Relaxed structures: P-3m1 La2O3(0001) on R-3m KSmS2(0001)

2 cells of La2O3(0001) on 2 of KSmS2(0001), with [11-20] along [1-210]; the film is strained by +4.9% and +4.9% in the plane and −6.7% along its normal. The learned potential PET-MAD placed the film on the substrate, for up to three pairs of terminations. DFT then relaxed up to 6 Å on each side of the interface, with the rest of the substrate held and the rest of the film rigid, and the same atoms of each slab alone.

The interface (6 K, 12 La, 18 O, 12 S and 6 Sm atoms), relaxed in r2SCAN+rVV10:
54
Lattice="4.1143 0 0 0 7.1262 0 0 0 51.2" pbc="T T F"
K 2.057 3.595 6.663
S 4.114 2.396 8.473
S 2.056 5.921 8.519
Sm 2.056 1.159 9.911
Sm 4.11 4.771 9.976
S 4.113 0.022 11.397
S 2.056 3.542 11.397
K 0 2.375 13.515
K 2.057 5.938 13.515
S 2.057 1.188 15.64
S 0 4.751 15.64
Sm 0 0 17.158
Sm 2.057 3.563 17.158
S 0 2.375 18.676
S 2.057 5.938 18.676
K 2.057 1.188 20.801
K 0 4.751 20.801
S 0.002 0.012 22.899
S 2.057 3.545 22.944
Sm 2.059 5.968 24.416
Sm 0 2.341 24.456
S 0.003 4.79 25.891
S 2.056 1.145 26.01
K 2.064 3.643 27.617
O 4.101 2.256 29.208
La 2 0.961 29.688
O 2.056 5.521 29.835
La 0.007 4.353 30.192
O 2.025 2.849 31.185
O 0.032 7.116 31.323
La 4.106 1.998 32.638
La 2.041 5.822 32.614
O 4.102 4.524 32.989
O 2.055 0.871 33.344
O 4.105 2.101 35.036
O 2.048 5.664 35.036
La 2.05 0.914 35.612
La 4.108 4.477 35.612
O 2.047 3.286 36.987
O 4.104 6.849 36.987
La 4.108 2.103 38.356
La 2.051 5.666 38.356
O 2.052 0.914 38.937
O 4.109 4.477 38.937
O 4.109 2.104 40.704
O 2.052 5.667 40.704
La 2.05 0.912 41.293
La 4.107 4.476 41.293
O 2.057 3.297 42.628
O 4.114 6.86 42.628
La 4.111 2.104 44.044
La 2.053 5.667 44.044
O 2.056 0.919 44.542
O 4.113 4.482 44.542

The strained slab of P-3m1 La2O3(0001) alone (12 La and 18 O atoms), relaxed in r2SCAN+rVV10:
30
Lattice="4.1143 0 0 0 7.1262 0 0 0 28.8" pbc="T T F"
O 4.098 2.108 6.74
La 2.019 0.95 7.396
O 2.052 5.496 7.357
La 0.01 4.252 7.575
O 2.027 2.867 8.757
O 0.013 7.117 8.929
La 2.044 5.756 10.182
La 4.098 1.992 10.257
O 4.106 4.491 10.617
O 2.046 0.845 10.919
O 4.103 2.067 12.622
O 2.046 5.63 12.622
La 2.048 0.88 13.198
La 4.105 4.443 13.198
O 2.045 3.252 14.572
O 4.102 6.815 14.572
La 4.106 2.069 15.942
La 2.049 5.632 15.942
O 2.049 0.88 16.523
O 4.106 4.443 16.523
O 4.106 2.07 18.29
O 2.049 5.633 18.29
La 2.047 0.879 18.879
La 4.104 4.442 18.879
O 2.054 3.263 20.214
O 4.112 6.826 20.214
La 4.108 2.07 21.63
La 2.051 5.633 21.63
O 2.054 0.885 22.127
O 4.111 4.448 22.127
